Relaxed point defects in BaZrO2Te (P4mm)

Each is one defect in a periodic cell, named by the atoms that it adds and removes. Nearby atoms may have rearranged, and its site needn't be the most stable one. Unless it was free, the lattice is the bulk crystal's, which may come from another functional.

One interstitial H atom (Ba10HO20Te10Zr10, charge +1), loosely relaxed in r2SCAN:
51
Lattice="4.0965 8.1931 -6.9224 4.0965 8.1931 6.9224 8.1931 -4.0965 -6.9224" pbc="T T T"
Te 10.252 2.058 -10.594
Te 10.243 6.154 -10.585
Ba 8.177 4.078 -8.754
Ba 12.276 4.099 -8.72
Ba 12.281 8.187 -8.729
O 10.192 8.208 -6.966
O 8.256 -2.053 -6.945
O 10.232 0.095 -6.925
O 8.187 2.048 -6.924
O 6.14 4.004 -6.933
O 10.21 4.136 -6.948
O 8.127 6.159 -6.926
O 12.27 6.158 -6.925
O 12.286 10.242 -6.93
O 6.264 8.196 -6.729
Zr 6.147 1.954 -6.368
Zr 10.227 2.142 -6.353
Zr 10.224 6.181 -6.394
H 7.172 8.188 -6.359
Zr 14.327 10.223 -6.403
Zr 10.219 10.257 -6.408
Zr 6.116 5.918 -6.332
Te 10.231 10.231 -3.672
Te 6.151 2.062 -3.626
Te 10.269 2.064 -3.609
Te 6.143 6.148 -3.588
Te 10.264 6.111 -3.637
Te 6.138 10.223 -3.598
Ba 4.125 -0.002 -1.935
Ba 4.079 4.136 -1.819
Ba 8.2 4.104 -1.807
Ba 8.2 8.177 -1.802
Ba 12.294 8.213 -1.845
Ba 8.195 12.255 -1.825
O 4.03 2.055 -0.012
O 6.121 4.1 -0.036
O 10.274 4.085 -0.037
O 8.207 6.133 0.005
O 4.075 6.176 0.008
O 6.141 8.191 -0.025
O 10.265 8.151 -0.031
O 8.202 10.208 -0.005
O 6.159 12.29 -0.03
O 8.252 14.329 -0.021
Zr 6.13 6.148 0.524
Zr 10.238 6.105 0.525
Zr 6.144 10.235 0.522
Zr 2.021 2.275 0.595
Te 6.13 6.116 3.274
Te 6.139 10.272 3.282
Ba 4.133 8.186 5.129

One interstitial H atom (Ba10HO20Te10Zr10, charge -1), loosely relaxed in r2SCAN:
51
Lattice="4.0965 8.1931 -6.9224 4.0965 8.1931 6.9224 8.1931 -4.0965 -6.9224" pbc="T T T"
Te 10.21 2.016 -10.588
Te 10.174 6.205 -10.501
Ba 12.221 4.069 -8.761
Ba 12.248 8.26 -8.762
Ba 8.185 4.105 -8.717
O 8.193 2.04 -6.96
O 8.175 6.172 -6.962
O 12.227 6.171 -7.045
O 14.349 8.257 -7.043
O 6.16 4.088 -6.919
O 10.211 4.125 -6.92
O 10.223 8.245 -6.943
O 12.301 10.271 -6.922
O 8.142 -2.052 -6.753
O 10.221 0.052 -6.752
O 6.149 8.161 -6.748
Zr 6.137 2.031 -6.426
Zr 10.235 6.172 -6.428
Zr 14.353 10.246 -6.425
Zr 10.222 2.069 -6.332
Zr 6.15 6.131 -6.331
Zr 10.253 10.259 -6.332
Te 6.103 2.084 -3.669
Te 10.271 6.122 -3.67
Te 10.286 2.114 -3.58
Te 6.084 6.094 -3.577
Te 10.295 10.194 -3.579
Te 6.139 10.247 -3.431
Ba 8.186 4.102 -1.793
Ba 8.219 8.141 -1.84
Ba 8.246 12.328 -1.84
Ba 3.999 0.112 -1.739
Ba 3.985 4.014 -1.737
Ba 12.37 8.097 -1.739
H 2.041 2.053 -1.328
O 6.121 8.146 -0.12
O 8.241 10.232 -0.123
O 6.12 4.095 -0.037
O 10.251 4.112 -0.035
O 4.049 6.143 -0.02
O 8.168 6.13 -0.003
O 10.244 8.16 -0.017
O 8.229 14.357 -0.022
O 4.129 2.07 0.172
Zr 6.138 10.247 0.272
Zr 6.117 6.153 0.497
Zr 2.044 2.049 0.61
Zr 10.218 6.139 0.592
Te 6.135 10.251 2.958
Te 6.165 6.192 3.256
Ba 4.19 8.289 5.185

One interstitial H atom (Ba10HO20Te10Zr10, atomic moments summing to 0.6 μB), relaxed in r2SCAN:
51
Lattice="4.0965 8.1931 -6.9224 4.0965 8.1931 6.9224 8.1931 -4.0965 -6.9224" pbc="T T T"
Te 10.197 1.877 -10.621
Te 10.147 6.155 -10.502
Ba 12.197 4.041 -8.785
Ba 12.23 8.261 -8.799
Ba 8.186 4.104 -8.677
O 12.23 6.166 -7.08
O 14.35 8.248 -7.093
O 8.192 2.042 -6.943
O 6.156 4.088 -6.92
O 10.214 4.123 -6.919
O 8.177 6.169 -6.944
O 10.233 8.245 -6.939
O 12.305 10.267 -6.946
O 8.138 -2.05 -6.717
O 10.223 0.052 -6.718
O 6.148 8.16 -6.714
Zr 14.347 10.237 -6.463
Zr 6.123 2.036 -6.426
Zr 10.248 6.168 -6.426
Zr 10.225 2.073 -6.31
Zr 6.145 6.13 -6.312
Zr 10.267 10.26 -6.331
Te 6.057 2.06 -3.674
Te 10.313 6.146 -3.673
Te 10.299 2.135 -3.561
Te 6.073 6.071 -3.562
Te 10.323 10.242 -3.577
Te 6.137 10.248 -3.393
Ba 8.24 8.136 -1.876
Ba 8.269 12.36 -1.866
Ba 8.186 4.104 -1.814
Ba 4.011 0.11 -1.664
Ba 3.995 3.994 -1.685
Ba 12.359 8.096 -1.663
H 2.043 2.055 -1.301
O 6.119 8.155 -0.17
O 8.238 10.237 -0.159
O 6.128 4.099 -0.037
O 10.245 4.109 -0.037
O 4.044 6.142 -0.023
O 8.164 6.135 -0.024
O 10.234 8.158 -0.014
O 8.231 14.357 -0.026
O 4.134 2.068 0.209
Zr 6.138 10.248 0.18
Zr 6.122 6.161 0.459
Zr 2.042 2.053 0.643
Zr 10.203 6.138 0.592
Te 6.139 10.253 2.919
Te 6.176 6.331 3.222
Ba 4.186 8.311 5.236
